Relaxed structures: Im-3m Nb(110) on Pnma Ir2Si(001)

8 cells of Nb(110) on 3 of Ir2Si(001), with [001] along [1-10]; the film is strained by +4.5% and −2.1% in the plane and −1.7% along its normal. The learned potential PET-MAD placed the film on the substrate, for up to three pairs of terminations. DFT then relaxed up to 6 Å on each side of the interface, with the rest of the substrate held and the rest of the film rigid, and the same atoms of each slab alone.

The strained slab of Im-3m Nb(110) alone (Nb40), relaxed in r2SCAN+rVV10:
40
Lattice="3.9764 5.2647 0 -7.9528 5.2647 0 0 0 22.4" pbc="T T F"
Nb -3.288 2.35 6.703
Nb -0.306 2.35 6.703
Nb -7.264 4.982 6.703
Nb -4.282 4.982 6.703
Nb -1.3 4.982 6.703
Nb 1.683 4.982 6.703
Nb -5.276 7.615 6.703
Nb -2.294 7.615 6.703
Nb -1.299 1.036 8.891
Nb -5.276 3.668 8.891
Nb -2.293 3.668 8.891
Nb 0.689 3.668 8.891
Nb -6.27 6.301 8.891
Nb -3.287 6.301 8.891
Nb -0.305 6.301 8.891
Nb -4.282 8.933 8.891
Nb -3.286 2.353 11.198
Nb -0.304 2.353 11.198
Nb -7.263 4.985 11.198
Nb -4.281 4.985 11.198
Nb -1.298 4.985 11.198
Nb 1.684 4.985 11.198
Nb -5.275 7.618 11.198
Nb -2.292 7.618 11.198
Nb -1.299 1.036 13.509
Nb -5.276 3.668 13.509
Nb -2.293 3.668 13.509
Nb 0.689 3.668 13.509
Nb -6.27 6.301 13.509
Nb -3.287 6.301 13.509
Nb -0.305 6.301 13.509
Nb -4.282 8.933 13.509
Nb -3.288 2.349 15.697
Nb -0.305 2.349 15.697
Nb -7.264 4.982 15.697
Nb -4.282 4.982 15.697
Nb -1.299 4.982 15.697
Nb 1.683 4.982 15.697
Nb -5.276 7.614 15.697
Nb -2.294 7.614 15.697
